Relaxed structures: Pm-3m BaNbO3(100) on I41/amd Mo2N(001)

1 cell of BaNbO3(100) on 1 of Mo2N(001), with [001] along [100]; the film is strained by +4.1% and +4.1% in the plane and −2.0% along its normal. The learned potential PET-MAD placed the film on the substrate, for up to three pairs of terminations. DFT then relaxed up to 6 Å on each side of the interface, with the rest of the substrate held and the rest of the film rigid, and the same atoms of each slab alone.

The interface (3 Ba, 12 Mo, 6 N, 3 Nb and 9 O atoms), relaxed in r2SCAN+rVV10:
33
Lattice="4.2552 0 0 0 4.2552 0 0 0 35.84" pbc="T T F"
N 4.229 2.052 6.877
Mo 2.103 2.256 7.172
Mo 4.241 4.224 7.219
Mo 2.103 0.007 8.929
Mo 4.226 2.08 9.046
N 2.089 2.107 9.169
Mo 4.221 0.022 10.973
N 2.078 0.001 11.055
Mo 2.145 2.131 11.239
Mo 4.25 2.128 12.875
N 0.034 4.252 13.065
Mo 2.167 4.252 13.142
N 0.028 2.129 14.913
Mo 2.15 2.116 15.009
Mo 0.064 0.002 15.174
Mo 2.2 0.003 16.947
Mo 0.068 2.153 17.011
N 2.199 2.129 17.069
Nb 0.072 0.008 18.902
O 2.202 0.009 19.05
O 0.072 2.135 19.096
Ba 2.203 2.135 20.904
O 0.077 0.004 20.983
Nb 0.081 0.005 22.93
O 2.208 0.005 22.97
O 0.081 2.132 22.973
Ba 2.209 2.131 24.893
O 0.083 0.005 24.951
Nb 0.087 0.008 26.976
O 2.213 0.007 26.957
O 0.088 2.133 26.958
Ba 2.222 2.136 28.724
O 0.075 0 28.914

The strained slab of Pm-3m BaNbO3(100) alone (3 Ba, 3 Nb and 9 O atoms), relaxed in r2SCAN+rVV10:
15
Lattice="4.2552 0 0 0 4.2552 0 0 0 23.04" pbc="T T F"
Nb 0.024 0.112 6.598
O 0.143 2.046 6.553
O 2.346 4.248 6.553
Ba 2.223 2.167 8.493
O 0.154 4.237 8.5
Nb 0.126 0.008 10.508
O 2.257 0.01 10.516
O 0.124 2.132 10.516
O 0.129 0.007 12.525
Ba 2.256 2.132 12.466
O 2.26 0.009 14.53
O 0.134 2.135 14.531
Nb 0.133 0.009 14.55
Ba 2.269 2.137 16.298
O 0.121 0.001 16.488
